Relaxed point defects in SrGaTaO5 (C2/c)

Each is one defect in a periodic cell, named by the atoms that it adds and removes. Nearby atoms may have rearranged, and its site needn't be the most stable one. Unless it was free, the lattice is the bulk crystal's, which may come from another functional.

Ga in place of one O atom (Ga11O49Sr10Ta10, charge +1), loosely relaxed in r2SCAN:
80
Lattice="6.5251 4.6195 -6.8097 7.2991 4.6195 6.8667 10.3682 -4.6195 0.0428" pbc="T T T"
Ta 6.502 4.603 -6.774
Ga 12.675 1.701 -5.113
Sr 9.242 3.033 -5.135
O 16.154 0.709 -5.004
O 4.643 2.764 -4.089
O 11.565 2.75 -4.057
O 13.57 0.564 -3.953
Ga 14.602 4.031 -3.98
O 10.101 5.13 -4.046
Ta 15.332 -0.057 -3.402
Ta 11.762 4.583 -3.271
O 10.265 -0.532 -2.792
O 8.747 1.856 -2.705
O 6.757 4.126 -2.736
O 12.209 6.429 -2.641
O 13.474 3.959 -2.409
Ga 11.174 -1.756 -1.762
O 7.669 -0.607 -1.682
O 14.56 -0.594 -1.684
Sr 4.209 1.538 -1.658
Ga 14.827 2.552 -1.685
O 10.89 4.01 -1.685
Sr 11.154 1.551 -1.635
Sr 18.048 1.561 -1.586
Ga 7.659 2.91 -1.64
Ga 21.489 2.88 -1.551
O 18.034 4.032 -1.64
Sr 14.446 6.098 -1.377
O 10.024 -2.86 -0.801
O 6.526 1.828 -0.623
O 13.462 1.766 -0.563
O 16.887 6.438 -0.601
O 9.964 6.467 -0.596
O 11.998 -0.666 -0.485
O 5.103 -0.568 -0.484
O 15.49 3.953 -0.493
O 22.365 4.016 -0.381
O 8.49 4.05 -0.445
Ta 6.943 -0.021 -0.025
Ta 13.88 -0.031 0.073
Ta 10.319 4.61 0.104
Ta 17.25 4.566 0.064
O 8.798 0.615 0.469
O 15.7 0.492 0.629
O 1.761 0.61 0.603
O 12.193 5.188 0.563
O 7.315 -1.871 0.705
O 14.253 -1.925 0.724
O 10.772 2.779 0.72
O 19.074 5.142 0.68
O 17.661 2.735 0.787
O 14.188 7.398 0.841
Sr 10.213 -1.461 1.209
Ga 2.722 1.731 1.711
Ga 9.629 1.725 1.713
Sr 13.102 2.994 1.703
O 13.204 0.493 1.806
Ga 16.536 1.667 1.794
Sr 6.171 2.992 1.778
Sr 19.941 3.028 1.794
O 9.626 5.147 1.809
O 16.476 5.192 1.772
Ga 13.053 6.281 1.776
O 6.427 0.421 1.925
O 10.701 0.612 2.71
O 8.502 2.699 2.801
O 15.42 2.741 2.805
O 12.017 -1.881 2.857
O 17.415 0.493 2.926
O 13.903 5.105 2.898
Ta 12.356 0.009 3.517
Ta 8.832 4.535 3.519
Ta 15.749 4.615 3.46
O 14.158 -0.546 4.123
O 19.604 1.81 4.148
O 10.64 4.041 4.121
O 12.69 1.845 4.223
Sr 15.007 1.543 5.191
Ga 11.525 2.864 5.226
O 8.052 3.967 5.22

Ga in place of one O atom (Ga11O49Sr10Ta10, charge +3), loosely relaxed in r2SCAN:
80
Lattice="6.5251 4.6195 -6.8097 7.2991 4.6195 6.8667 10.3682 -4.6195 0.0428" pbc="T T T"
O 16.125 0.578 -5.058
Sr 9.219 3.071 -5.098
Ga 12.843 1.796 -4.981
O 11.586 2.755 -4.069
O 4.72 2.729 -4.027
O 10.152 5.173 -4.011
O 13.566 0.514 -3.919
Ta 11.903 4.627 -3.352
Ta 8.502 -0.031 -3.304
Ta 15.397 0.021 -3.317
O 10.215 -0.641 -2.801
O 8.722 1.803 -2.77
O 6.843 4.103 -2.837
O 13.74 4.109 -2.695
O 12.277 6.48 -2.706
O 15.675 1.876 -2.586
O 7.533 -0.63 -1.833
Sr 14.642 6.272 -1.794
Sr 18.042 1.575 -1.658
Ga 7.639 2.911 -1.695
O 11.105 4.029 -1.706
O 17.8 4.05 -1.688
Ga 11.173 -1.774 -1.641
O 14.604 -0.579 -1.637
Sr 4.144 1.58 -1.608
Sr 11.124 1.553 -1.623
Ga 14.517 2.904 -1.557
Ga 11.148 7.479 -1.649
O 9.99 -2.783 -0.662
O 6.524 1.827 -0.714
O 9.973 6.467 -0.658
O 13.381 1.838 -0.595
O 8.508 4.062 -0.571
O 16.961 6.438 -0.561
O 5.074 -0.559 -0.507
O 12.025 -0.572 -0.538
O 22.414 3.993 -0.461
Ta 0.014 0.004 0.003
Ta 6.88 0.023 0.044
Ta 10.315 4.617 -0.012
Ta 13.842 0.019 0.062
Ta 17.754 4.734 0.062
O 8.743 0.542 0.461
O 19.468 5.222 0.53
O 1.819 0.57 0.586
O 15.683 0.57 0.56
O 10.641 2.753 0.643
O 12.114 5.162 0.617
O 7.351 -1.811 0.711
O 17.715 2.86 0.711
O 14.238 7.367 0.668
O 14.19 -1.825 0.769
Ga 15.025 4.154 0.851
O 16.606 5.119 1.635
Ga 13.022 6.393 1.645
Sr 9.667 -1.545 1.687
O 6.24 0.573 1.744
Ga 2.698 1.731 1.721
Ga 9.519 1.706 1.661
Ga 16.595 1.702 1.684
Sr 6.131 3.069 1.718
O 9.595 5.176 1.723
O 13.121 0.594 1.818
Sr 20.126 2.994 1.827
Sr 12.533 3.029 2.132
O 15.337 2.893 2.378
O 14.115 5.042 2.377
O 8.453 2.766 2.734
O 11.928 -1.863 2.798
O 10.533 0.624 2.772
O 17.398 0.586 2.879
Ta 12.294 -0.021 3.433
Ta 8.828 4.627 3.42
O 10.698 4.027 3.971
O 19.583 1.853 4.146
O 14.004 -0.581 4.185
O 12.626 1.782 4.29
O 8.106 4.082 5.139
Ga 11.504 2.924 5.21
Sr 14.892 1.48 5.378

Ga in place of one O atom (Ga11O49Sr10Ta10, charge +5), loosely relaxed in r2SCAN:
80
Lattice="6.5251 4.6195 -6.8097 7.2991 4.6195 6.8667 10.3682 -4.6195 0.0428" pbc="T T T"
Ga 12.745 1.732 -5.174
Sr 9.179 2.989 -5.072
O 4.802 2.876 -4.295
O 13.726 0.511 -4.221
O 11.621 2.75 -4.127
O 10.184 5.108 -4.046
Ta 11.953 4.587 -3.505
Ta 15.3 -0.033 -3.257
O 15.918 1.839 -3.157
O 10.216 -0.62 -2.91
O 8.807 1.79 -2.809
O 6.756 4.042 -2.771
O 13.845 4.048 -2.71
O 12.31 6.443 -2.731
Ga 15.741 3.585 -2.554
Ga 11.186 -1.787 -1.861
Sr 14.724 6.335 -1.862
Sr 4.353 1.551 -1.78
Ga 7.678 2.791 -1.769
O 7.616 -0.63 -1.741
O 14.483 -0.49 -1.671
Sr 18.141 1.445 -1.651
O 17.669 3.877 -1.733
Sr 10.992 1.428 -1.649
O 11.509 3.893 -1.631
Ga 11.22 7.424 -1.645
O 10.032 -2.908 -0.885
Ga 13.461 3.657 -0.857
O 8.752 3.931 -0.726
O 15.364 4.06 -0.732
O 10.134 6.32 -0.668
O 11.921 -0.664 -0.563
O 6.594 1.833 -0.64
O 16.883 6.46 -0.575
O 5.114 -0.549 -0.479
O 13.291 1.867 -0.458
O 22.411 4.041 -0.46
Ta 10.438 4.446 -0.05
Ta 6.982 -0.043 -0.015
Ta 13.689 0.045 0.139
Ta 17.279 4.617 0.119
O 8.859 0.5 0.417
O 12.565 4.87 0.425
O 7.397 -1.889 0.637
O 19.047 5.171 0.608
O 14.21 7.331 0.555
O 14.097 -1.881 0.696
O 17.6 2.751 0.703
O 15.461 0.506 0.771
O 10.726 2.677 0.784
O 1.346 0.622 0.975
Sr 10.013 -1.597 1.215
Sr 20.065 3.039 1.636
Ga 13.165 6.254 1.636
Ga 9.548 1.581 1.73
Ga 2.69 1.695 1.738
Ga 16.479 1.715 1.748
Sr 6.143 3.04 1.675
O 16.297 5.104 1.654
O 10.011 5.182 1.693
O 6.394 0.539 1.784
O 12.755 0.487 1.818
Sr 12.776 3.01 2.236
O 17.613 0.566 2.687
O 8.526 2.793 2.668
O 15.303 2.683 2.792
O 11.989 -1.934 2.885
O 10.108 0.268 3.023
O 13.853 5.18 2.955
Ta 9.017 4.643 3.241
Ta 15.691 4.533 3.44
Ta 12.308 -0.132 3.58
O 19.699 1.845 4.046
O 10.774 3.987 3.984
O 14.018 -0.63 4.222
O 12.535 1.682 4.316
O 8.311 4.095 5.074
Sr 14.945 1.53 5.2
Ga 11.515 2.895 5.291
Ta 7.387 4.504 6.588

Ga in place of one O atom (Ga11O49Sr10Ta10, charge -1), loosely relaxed in r2SCAN:
80
Lattice="6.5251 4.6195 -6.8097 7.2991 4.6195 6.8667 10.3682 -4.6195 0.0428" pbc="T T T"
O 16.08 0.495 -5.119
Ga 12.78 1.76 -4.976
Sr 9.079 3.075 -4.895
O 4.646 2.687 -4.121
O 11.532 2.773 -4.093
O 10.083 5.174 -3.958
O 13.529 0.478 -3.906
Ta 15.364 -0.06 -3.372
Ta 11.91 4.602 -3.395
O 13.71 4.026 -2.915
O 10.338 -0.556 -2.752
O 15.706 1.793 -2.84
O 6.824 4.057 -2.824
O 8.787 1.825 -2.666
O 12.289 6.453 -2.674
O 14.587 -0.669 -1.676
O 7.74 -0.47 -1.657
Sr 4.199 1.535 -1.681
Ga 14.561 2.808 -1.73
Ga 7.679 2.887 -1.67
O 11.147 4.02 -1.684
Sr 14.666 6.154 -1.742
Ga 11.128 7.478 -1.682
Ga 11.103 -1.787 -1.637
Sr 11.018 1.516 -1.603
O 18 4.145 -1.606
Sr 17.931 1.625 -1.545
O 13.313 1.587 -0.905
O 9.941 -2.834 -0.668
O 5.176 -0.548 -0.63
O 6.533 1.902 -0.62
O 8.565 4.08 -0.563
O 9.984 6.466 -0.648
O 22.381 3.998 -0.511
O 16.946 6.602 -0.532
O 11.905 -0.714 -0.377
Ta 6.941 0.049 0.031
Ta 13.756 -0.043 0.009
Ta 10.378 4.613 0.006
Ta 13.807 9.183 0.019
Ta 17.56 4.895 0.176
Ga 15.309 3.712 0.294
O 15.566 0.437 0.621
O 1.764 0.53 0.606
O 8.758 0.576 0.604
O 12.228 5.106 0.589
O 19.468 5.201 0.562
O 14.161 -1.933 0.709
O 10.719 2.761 0.722
O 17.589 2.916 0.704
O 14.203 7.336 0.679
O 7.328 -1.776 0.796
Sr 9.679 -1.59 1.674
O 6.113 0.619 1.709
Ga 2.67 1.705 1.715
Ga 16.237 1.839 1.694
Sr 6.083 3.073 1.722
O 9.701 5.187 1.743
Ga 13.083 6.293 1.707
O 13.047 0.583 1.768
Ga 9.594 1.729 1.752
Sr 19.944 3.017 1.847
Sr 12.862 3.051 2.019
O 16.999 5.341 1.983
O 17.466 0.638 2.667
O 8.434 2.764 2.734
O 11.927 -1.873 2.829
O 14.056 5.167 2.816
O 10.474 0.564 2.879
O 15.491 2.589 3.267
Ta 15.822 4.52 3.449
Ta 8.756 4.645 3.372
Ta 12.291 -0.021 3.474
O 10.649 4.049 3.966
O 14.081 -0.566 4.082
O 12.626 1.838 4.198
O 19.552 1.823 4.191
Ga 11.51 2.957 5.147
O 8.042 4.028 5.087
Sr 14.839 1.548 5.416

Ga in place of one O atom (Ga11O49Sr10Ta10, charge -3), loosely relaxed in r2SCAN:
80
Lattice="6.5251 4.6195 -6.8097 7.2991 4.6195 6.8667 10.3682 -4.6195 0.0428" pbc="T T T"
Ta 6.61 4.576 -6.794
O 16.103 0.612 -5.115
Sr 9.28 3.036 -5.068
Ga 12.704 1.731 -4.96
O 4.801 2.755 -4.203
O 13.556 0.452 -3.951
O 11.531 2.758 -3.969
O 10.109 5.187 -3.908
Ta 15.389 -0.068 -3.425
Ta 11.972 4.631 -3.38
Ta 8.53 -0.014 -3.316
O 13.796 4.029 -3.148
O 15.709 1.812 -2.753
O 6.847 4.096 -2.839
O 8.866 1.895 -2.658
O 12.38 6.467 -2.67
O 10.316 -0.518 -2.634
Sr 4.435 1.462 -2.019
Sr 14.876 6.184 -1.976
O 14.642 -0.74 -1.692
Sr 17.994 1.58 -1.657
Ga 7.66 2.886 -1.722
Ga 14.547 2.93 -1.723
O 17.963 4.066 -1.695
Ga 11.205 7.472 -1.685
Ga 11.203 -1.762 -1.626
O 7.76 -0.614 -1.57
Sr 11.079 1.579 -1.576
O 11.275 4.121 -1.593
O 13.39 1.542 -1.036
O 10.057 -2.816 -0.654
O 6.573 1.848 -0.675
O 9.989 6.481 -0.716
O 5.115 -0.524 -0.611
O 8.523 4.077 -0.616
O 16.996 6.497 -0.574
O 22.474 4.012 -0.543
O 11.965 -0.665 -0.373
Ta 13.822 -0.042 -0.059
Ta 6.901 -0.009 0.044
Ta 10.295 4.64 0.033
Ta 17.392 4.588 0.074
Ga 14.765 4.292 0.178
O 1.846 0.569 0.648
O 15.58 0.589 0.598
O 8.712 0.537 0.673
O 17.696 2.743 0.681
O 10.679 2.761 0.675
O 14.231 -1.851 0.77
O 7.254 -1.828 0.797
O 19.119 5.207 0.771
O 14.293 7.484 0.884
O 11.795 5.261 1.005
Ga 15.787 2.378 1.125
Ga 13.332 6.1 1.618
O 13.057 0.647 1.74
O 6.038 0.661 1.68
Ga 2.751 1.732 1.732
Ga 9.574 1.746 1.729
Sr 20.063 2.983 1.732
Sr 6.123 3.192 1.698
O 9.282 5.176 1.667
Sr 9.588 -1.563 1.777
O 16.667 5.194 1.951
Sr 12.695 3.14 2.159
O 8.41 2.785 2.683
O 11.94 -1.838 2.767
O 10.514 0.656 2.897
O 15.456 2.785 2.967
O 13.903 5.231 3.193
O 17.259 0.414 3.265
Ta 12.352 0.002 3.42
Ta 8.67 4.667 3.429
O 10.727 3.932 3.876
O 14.111 -0.625 4.043
O 19.63 1.854 4.156
O 12.742 1.78 4.267
Sr 15.181 1.507 5.034
Ga 11.536 2.887 5.173
O 8.284 3.968 5.248

Ga in place of one O atom (Ga11O49Sr10Ta10, charge +2, atomic moments summing to 0.7 μB), loosely relaxed in r2SCAN:
80
Lattice="6.5251 4.6195 -6.8097 7.2991 4.6195 6.8667 10.3682 -4.6195 0.0428" pbc="T T T"
O 16.094 0.556 -5.095
Sr 9.208 3.069 -5.079
Ga 12.821 1.775 -4.968
O 11.569 2.751 -4.065
O 4.662 2.743 -4.025
O 10.156 5.169 -4.003
O 13.538 0.493 -3.9
Ta 11.937 4.618 -3.352
Ta 8.479 -0.015 -3.302
Ta 15.393 0.012 -3.334
O 6.858 4.064 -2.888
O 10.235 -0.636 -2.845
O 8.816 1.814 -2.737
O 15.721 1.861 -2.719
O 13.74 4.073 -2.735
O 12.293 6.473 -2.706
O 7.625 -0.661 -1.764
Sr 14.648 6.241 -1.797
Ga 11.166 -1.754 -1.665
Sr 11.204 1.569 -1.679
Sr 18.03 1.553 -1.672
Ga 7.661 2.892 -1.724
O 11.127 4.049 -1.686
O 17.933 4.026 -1.682
Ga 11.148 7.479 -1.674
O 14.674 -0.582 -1.626
Sr 4.173 1.581 -1.639
Ga 14.707 2.958 -1.56
O 10.012 -2.783 -0.665
O 6.554 1.807 -0.729
O 13.486 1.827 -0.695
O 9.964 6.464 -0.694
O 12.054 -0.555 -0.582
O 8.496 4.06 -0.585
O 16.942 6.412 -0.591
O 5.086 -0.571 -0.539
O 22.408 3.997 -0.485
Ta 6.891 0.005 0.04
Ta 13.856 0.056 0.035
Ta 10.303 4.615 -0.01
Ta 17.686 4.686 0.06
O 8.734 0.518 0.525
O 1.816 0.554 0.595
O 15.692 0.569 0.597
O 10.645 2.749 0.645
O 19.377 5.213 0.585
O 7.333 -1.839 0.723
O 14.197 -1.824 0.746
O 17.713 2.842 0.747
O 12.01 5.213 0.743
O 14.219 7.361 0.7
Ga 14.879 4.252 0.81
O 16.501 5.128 1.615
Sr 9.66 -1.569 1.707
O 6.211 0.573 1.727
Ga 2.727 1.723 1.706
Ga 9.533 1.703 1.679
Ga 16.55 1.737 1.722
Sr 6.127 3.075 1.706
O 9.489 5.167 1.701
Ga 13.03 6.397 1.723
O 13.098 0.635 1.779
Sr 20.111 2.981 1.813
Sr 12.534 3.087 2.166
O 15.288 2.929 2.406
O 8.441 2.762 2.731
O 14.029 5.161 2.706
O 11.95 -1.855 2.77
O 10.531 0.618 2.809
O 17.351 0.61 2.935
Ta 12.323 -0.018 3.408
Ta 8.798 4.631 3.419
O 10.678 4.016 3.963
O 14.067 -0.572 4.105
O 19.587 1.841 4.155
O 12.644 1.785 4.282
O 8.098 4.046 5.14
Ga 11.492 2.904 5.201
Sr 14.913 1.477 5.358
Ta 7.316 4.609 6.861

Ga in place of one O atom (Ga11O49Sr10Ta10, charge +4, atomic moments summing to 0.7 μB), loosely relaxed in r2SCAN:
80
Lattice="6.5251 4.6195 -6.8097 7.2991 4.6195 6.8667 10.3682 -4.6195 0.0428" pbc="T T T"
O 16.05 0.516 -5.115
Ga 12.788 1.88 -4.975
Sr 9.131 3.097 -5.039
O 4.643 2.768 -4.061
O 11.47 2.799 -4.119
O 10.104 5.222 -3.974
O 13.61 0.945 -3.619
Ta 11.853 4.633 -3.374
Ta 8.514 -0.031 -3.251
Ta 15.572 -0.037 -3.327
O 6.961 4.039 -2.891
O 13.732 4.004 -2.878
O 10.245 -0.67 -2.847
O 8.793 1.788 -2.704
O 15.893 1.819 -2.678
O 12.307 6.451 -2.699
Ga 14.178 2.349 -2.294
Sr 14.711 6.139 -1.909
O 7.577 -0.657 -1.792
O 14.669 -0.549 -1.66
O 11.157 4.021 -1.687
Ga 11.171 7.472 -1.669
Ga 11.178 -1.789 -1.637
Sr 4.151 1.583 -1.595
Sr 18.122 1.613 -1.641
Ga 7.714 2.895 -1.642
O 17.85 4.079 -1.647
Sr 11.076 1.533 -1.53
O 9.99 -2.807 -0.685
O 13.456 1.842 -0.702
O 6.546 1.853 -0.709
O 12.037 -0.578 -0.555
O 8.586 4.089 -0.572
O 10.058 6.472 -0.59
O 5.098 -0.539 -0.528
O 22.422 4.007 -0.513
O 16.957 6.441 -0.519
Ta 10.385 4.614 0.009
Ta 6.878 0.045 0.06
Ta 13.851 0.043 0.051
Ta 17.732 4.74 0.099
O 8.764 0.543 0.447
O 15.662 0.55 0.616
O 1.781 0.573 0.6
O 12.291 5.057 0.603
O 7.334 -1.796 0.706
O 14.18 -1.816 0.742
O 10.669 2.747 0.666
O 17.673 2.881 0.728
O 19.443 5.183 0.68
O 14.215 7.343 0.668
Ga 14.821 4.353 1.002
Sr 9.688 -1.575 1.649
O 16.496 5.138 1.625
Ga 12.97 6.422 1.65
Ga 13.053 -2.869 1.74
O 6.197 0.605 1.727
Ga 9.526 1.696 1.657
Ga 16.526 1.749 1.684
Sr 6.108 3.091 1.746
O 13.074 0.634 1.788
O 9.739 5.179 1.767
Sr 20.026 2.996 1.938
Sr 12.479 3.061 2.246
O 15.246 2.949 2.359
O 14.056 5.165 2.576
O 8.445 2.782 2.687
O 11.924 -1.841 2.783
O 10.501 0.635 2.823
O 17.453 0.653 2.834
Ta 12.295 -0.016 3.425
Ta 8.832 4.613 3.41
O 10.691 3.996 3.999
O 14.013 -0.611 4.145
O 19.598 1.827 4.175
O 12.625 1.766 4.337
O 8.115 4.006 5.111
Ga 11.495 2.917 5.253
Sr 14.882 1.467 5.402
Ta 7.318 4.582 6.806

Ga in place of one O atom (Ga11O49Sr10Ta10, charge -2, atomic moments summing to 0.7 μB), loosely relaxed in r2SCAN:
80
Lattice="6.5251 4.6195 -6.8097 7.2991 4.6195 6.8667 10.3682 -4.6195 0.0428" pbc="T T T"
O 16.089 0.582 -5.128
Sr 9.259 3.033 -5.067
Ga 12.733 1.745 -4.969
O 4.74 2.749 -4.154
O 11.527 2.755 -4.013
O 13.542 0.469 -3.937
O 10.113 5.186 -3.919
Ta 15.39 -0.046 -3.417
Ta 11.96 4.628 -3.379
Ta 8.503 -0.023 -3.309
O 13.785 4.012 -3.115
O 15.755 1.817 -2.794
O 6.835 4.072 -2.847
O 10.321 -0.512 -2.709
O 8.878 1.887 -2.683
O 12.371 6.46 -2.677
Sr 14.847 6.182 -2.006
Sr 4.356 1.493 -1.893
Ga 14.666 2.958 -1.758
Ga 11.193 -1.743 -1.658
O 14.631 -0.676 -1.685
Sr 18.024 1.562 -1.661
Ga 7.67 2.872 -1.729
O 17.986 4.045 -1.672
Ga 11.201 7.469 -1.684
O 7.769 -0.605 -1.579
Sr 11.142 1.588 -1.635
O 11.271 4.11 -1.608
O 13.464 1.669 -0.944
O 10.079 -2.807 -0.654
O 6.573 1.837 -0.683
O 9.996 6.474 -0.705
O 5.107 -0.55 -0.581
O 22.478 4.016 -0.557
O 8.538 4.066 -0.628
O 16.958 6.454 -0.577
O 11.981 -0.591 -0.461
Ta 13.826 0.006 -0.045
Ta 10.306 4.627 0.033
Ta 6.897 -0.007 0.051
Ta 17.452 4.591 0.094
Ta 13.91 9.185 0.055
Ga 14.694 4.27 0.233
O 1.846 0.554 0.648
O 15.605 0.574 0.615
O 14.209 -1.838 0.738
O 8.71 0.524 0.671
O 10.692 2.752 0.669
O 17.703 2.753 0.719
O 7.273 -1.847 0.766
O 19.135 5.195 0.754
O 14.268 7.453 0.872
O 11.838 5.247 0.975
Ga 15.813 2.347 1.156
Sr 9.626 -1.577 1.718
O 6.059 0.655 1.684
O 13.056 0.655 1.75
Ga 2.753 1.732 1.722
Ga 9.582 1.733 1.718
Sr 6.117 3.182 1.709
O 9.313 5.165 1.67
Ga 13.229 6.204 1.725
Sr 20.055 2.971 1.771
O 16.551 5.156 1.853
Sr 12.665 3.15 2.213
O 8.422 2.783 2.672
O 11.945 -1.837 2.758
O 10.51 0.642 2.903
O 15.433 2.776 2.98
O 17.271 0.42 3.247
O 13.899 5.237 3.182
Ta 12.352 -0.001 3.422
Ta 8.673 4.658 3.428
O 10.736 3.945 3.899
O 14.107 -0.628 4.043
O 19.623 1.852 4.152
O 12.722 1.768 4.296
Sr 15.168 1.505 5.054
Ga 11.514 2.88 5.193
O 8.283 3.953 5.243

Ga in place of one Sr atom (Ga11O50Sr9Ta10, charge +1), loosely relaxed in r2SCAN:
80
Lattice="6.5251 4.6195 -6.8097 7.2991 4.6195 6.8667 10.3682 -4.6195 0.0428" pbc="T T T"
O 16.034 0.988 -5.122
Sr 9.221 3.069 -5.071
Ga 12.664 1.687 -5.042
O 11.553 2.797 -4.093
O 4.628 2.851 -4.134
O 10.149 5.224 -4.026
O 13.536 0.575 -3.873
Ta 11.917 4.639 -3.356
Ta 15.366 0.087 -3.324
O 10.267 -0.563 -2.874
O 6.837 4.066 -2.943
O 8.838 1.86 -2.71
O 13.671 4.054 -2.719
O 12.292 6.477 -2.662
O 15.743 1.811 -2.519
Sr 4.218 1.575 -1.753
Sr 11.21 1.563 -1.759
Ga 7.701 2.937 -1.752
Sr 14.719 6.16 -1.788
Ga 11.148 -1.706 -1.734
O 14.682 -0.571 -1.652
Sr 18.077 1.596 -1.673
O 11.105 4.041 -1.681
O 7.797 -0.582 -1.621
Ga 14.6 2.912 -1.616
Ga 21.497 2.893 -1.605
O 18.105 4.048 -1.581
O 12.073 -0.54 -0.672
O 9.961 -2.637 -0.619
O 5.162 -0.591 -0.607
O 6.711 1.816 -0.62
O 13.47 1.863 -0.595
O 8.514 4.114 -0.602
O 10.034 6.443 -0.62
O 16.95 6.49 -0.578
O 15.479 4.106 -0.529
O 22.347 4.098 -0.456
Ta 6.864 -0.025 -0.013
Ta 10.333 4.56 0.028
Ta 13.812 0.003 0.053
Ta 17.282 4.613 0.091
Ta 13.812 9.172 0.071
O 7.306 -1.997 0.644
O 1.741 0.547 0.624
O 14.155 -1.882 0.682
O 15.595 0.527 0.711
O 10.59 2.653 0.659
O 12.115 5.102 0.727
O 19.062 5.141 0.748
O 17.627 2.755 0.761
O 14.123 7.427 0.824
O 8.911 -0.003 0.869
Ga 9.183 -1.898 0.969
Ga 13.005 -2.868 1.748
O 6.258 0.545 1.733
O 12.957 0.527 1.728
O 9.538 5.166 1.735
Ga 9.603 1.535 1.778
Ga 16.504 1.721 1.777
Sr 6.071 3.045 1.782
Sr 13.011 3.004 1.786
Sr 19.979 3.039 1.777
O 16.447 5.222 1.768
Ga 13.007 6.302 1.809
O 8.451 2.733 2.69
O 11.883 -1.844 2.779
O 15.359 2.787 2.768
O 17.342 0.553 2.954
O 13.887 5.178 2.98
O 10.473 0.747 3.163
Ta 8.807 4.582 3.405
Ta 12.229 -0.045 3.463
Ta 15.745 4.63 3.467
O 14.091 -0.6 4.032
O 12.739 1.855 4.145
O 10.58 4.029 4.093
O 19.558 1.815 4.165
Sr 15.022 1.512 4.989
Ga 11.534 2.825 5.122
O 7.985 4.081 5.182

Ga in place of one Sr atom (Ga11O50Sr9Ta10, charge -1), loosely relaxed in r2SCAN:
80
Lattice="6.5251 4.6195 -6.8097 7.2991 4.6195 6.8667 10.3682 -4.6195 0.0428" pbc="T T T"
O 16.096 0.62 -5.088
Ga 12.711 1.723 -5.068
Sr 9.221 3.047 -5.103
O 4.63 2.759 -4.089
O 11.555 2.752 -4.058
O 10.114 5.155 -4.01
O 13.555 0.543 -3.934
Ta 11.901 4.61 -3.369
Ta 15.379 0.02 -3.348
O 6.832 4.054 -2.866
O 10.228 -0.572 -2.8
O 8.792 1.842 -2.707
O 13.657 4.06 -2.694
O 12.254 6.469 -2.69
O 15.721 1.771 -2.545
Ga 11.122 -1.743 -1.688
O 7.65 -0.59 -1.704
Sr 4.194 1.55 -1.704
Sr 11.111 1.551 -1.656
Ga 7.654 2.884 -1.688
O 11.071 4.033 -1.684
Sr 14.64 6.166 -1.702
O 14.626 -0.608 -1.649
Sr 18.042 1.566 -1.646
Ga 14.596 2.889 -1.635
Ga 21.475 2.895 -1.64
O 18.083 4.039 -1.604
O 9.992 -2.813 -0.699
O 6.488 1.853 -0.696
O 9.995 6.458 -0.651
O 12.054 -0.559 -0.638
O 5.084 -0.548 -0.566
O 13.453 1.854 -0.608
O 16.935 6.471 -0.606
O 22.364 4.031 -0.475
O 8.519 4.055 -0.549
O 15.494 4.066 -0.529
Ta 6.92 0.003 0.013
Ta 13.818 -0.013 0.036
Ta 10.344 4.593 0.037
Ta 17.297 4.617 0.078
Ta 13.804 9.21 0.054
O 8.69 0.666 0.495
O 1.785 0.537 0.597
O 12.149 5.148 0.641
O 7.288 -1.869 0.669
O 14.16 -1.871 0.729
O 15.624 0.538 0.654
O 10.706 2.752 0.721
O 19.097 5.169 0.694
O 14.186 7.359 0.73
O 17.649 2.76 0.77
Ga 9.529 -1.723 1.444
O 6.185 0.549 1.743
O 13.014 0.531 1.739
Ga 9.588 1.662 1.742
Sr 6.121 3.034 1.725
O 9.572 5.188 1.736
Ga 13.041 6.329 1.75
Ga 13.027 -2.903 1.759
Ga 16.509 1.71 1.77
Sr 13.008 3.015 1.79
Sr 19.99 3.043 1.786
O 16.505 5.197 1.776
O 8.446 2.752 2.738
O 15.369 2.758 2.77
O 11.998 -1.887 2.881
O 17.371 0.533 2.901
O 13.92 5.151 2.869
O 10.503 0.704 2.998
Ta 8.818 4.587 3.437
Ta 12.241 -0.023 3.453
Ta 15.727 4.609 3.468
O 10.626 4.038 4.035
O 14.117 -0.522 4.054
O 19.548 1.834 4.156
O 12.703 1.856 4.168
Sr 14.975 1.55 5.158
Ga 11.542 2.879 5.161
O 8.056 4.023 5.15
